Relaxed structures from a DFT study of Sn at the coincidence interface of Cu(111) with Ti(0001)

They can include metastable forms and reference structures, such as a clean host or a free molecule. Learned potentials proposed many of the starting structures, and made any amorphous part.

A slab (Cu83SnTi36, net moment 9.8 μB), relaxed in r2SCAN with the first 21 atoms held:
120
Lattice="7.5846 4.379 0 -7.5846 4.379 0 0 0 34.55" pbc="T T F"
Ti -0.796 1.485 13.37
Ti -3.325 2.944 13.371
Ti 1.732 2.944 13.371
Ti -5.853 4.404 13.387
Ti -0.796 4.404 13.387
Ti 4.26 4.404 13.387
Ti -3.324 5.863 13.37
Ti 1.732 5.863 13.37
Ti -0.796 7.323 13.371
Cu -2.06 2.221 15.617
Cu 0.474 2.211 15.617
Cu 2.997 2.221 15.617
Cu -3.33 4.401 15.617
Cu 1.726 4.401 15.617
Cu 6.783 4.401 15.617
Cu -2.054 6.59 15.617
Cu 0.468 6.6 15.617
Cu 3.002 6.59 15.617
Cu -5.853 4.404 15.825
Cu -0.796 4.404 15.825
Cu 4.26 4.404 15.825
Ti -2.479 1.484 6.497
Ti -5.006 2.938 6.493
Ti 0.05 2.938 6.493
Ti -7.54 4.401 6.497
Ti -2.484 4.401 6.497
Ti 2.573 4.401 6.497
Ti -5.006 5.863 6.497
Ti 0.05 5.863 6.497
Ti -2.479 7.317 6.493
Ti -0.794 1.483 8.698
Ti -3.325 2.942 8.697
Ti 1.731 2.942 8.697
Ti -5.85 4.399 8.692
Ti -0.794 4.398 8.692
Ti 4.263 4.399 8.691
Ti -3.323 5.863 8.697
Ti 1.734 5.863 8.697
Ti -0.797 7.321 8.697
Ti -2.492 1.469 11.145
Ti -5.018 2.959 11.144
Ti 0.039 2.959 11.146
Ti 5.094 2.959 11.144
Ti -7.52 4.404 11.146
Ti -2.462 4.402 11.146
Ti 2.594 4.403 11.144
Ti -5.019 5.846 11.145
Ti 0.037 5.848 11.146
Cu -0.793 1.486 17.744
Cu -3.32 5.865 17.743
Cu 1.736 5.865 17.743
Cu 1.737 1.505 17.785
Cu -4.569 3.665 17.783
Cu -2.074 3.667 17.786
Cu 0.488 3.666 17.785
Cu 2.984 3.667 17.787
Cu 5.544 3.666 17.784
Cu -0.793 5.884 17.784
Cu 4.264 5.885 17.784
Cu 0.455 8.044 17.786
Cu 0.47 0.756 19.834
Cu -0.793 2.943 19.834
Cu 4.266 2.943 19.835
Cu -4.582 5.136 19.835
Cu -2.059 5.137 19.836
Cu 0.473 5.138 19.836
Cu 2.998 5.138 19.835
Cu 5.529 5.136 19.835
Cu 1.736 7.321 19.836
Cu -3.322 2.946 19.854
Cu 1.737 2.947 19.852
Cu -0.793 7.324 19.854
Cu -2.055 2.215 21.905
Cu 0.471 2.215 21.902
Cu 3.001 2.215 21.905
Cu -5.848 4.405 21.901
Cu -3.319 4.406 21.909
Cu -0.792 4.405 21.901
Cu 1.736 4.407 21.905
Cu 4.262 4.404 21.904
Cu 6.792 4.407 21.905
Cu -2.058 6.594 21.907
Cu 0.473 6.596 21.91
Cu 2.999 6.594 21.907
Cu -0.789 1.487 23.97
Cu 1.735 1.487 23.968
Cu -4.583 3.677 23.97
Cu -2.051 3.673 23.974
Cu 0.472 3.674 23.968
Cu 2.996 3.673 23.975
Cu 5.529 3.676 23.971
Cu -3.319 5.864 23.972
Cu -0.791 5.865 23.97
Cu 1.736 5.867 23.973
Cu 4.265 5.865 23.971
Cu 0.473 8.06 23.974
Cu 0.476 0.772 26.046
Cu -3.313 2.947 26.026
Cu -0.776 2.94 26.045
Cu 1.727 2.94 26.046
Cu 4.265 2.947 26.027
Cu -4.586 5.141 26.027
Cu -2.05 5.135 26.027
Cu 0.476 5.13 26.027
Cu 3.002 5.134 26.027
Cu 5.538 5.14 26.027
Cu -0.787 7.329 26.026
Cu 1.739 7.33 26.027
Cu -2.093 2.215 28.084
Cu 3.045 2.215 28.086
Cu -5.822 4.373 28.083
Cu -3.314 4.405 28.06
Cu -0.805 4.442 28.083
Cu 1.759 4.443 28.086
Cu 4.266 4.405 28.063
Cu 6.774 4.372 28.085
Cu -2.052 6.595 28.064
Cu 0.476 6.599 28.06
Cu 3.004 6.596 28.064
Sn 0.477 2.217 28.702
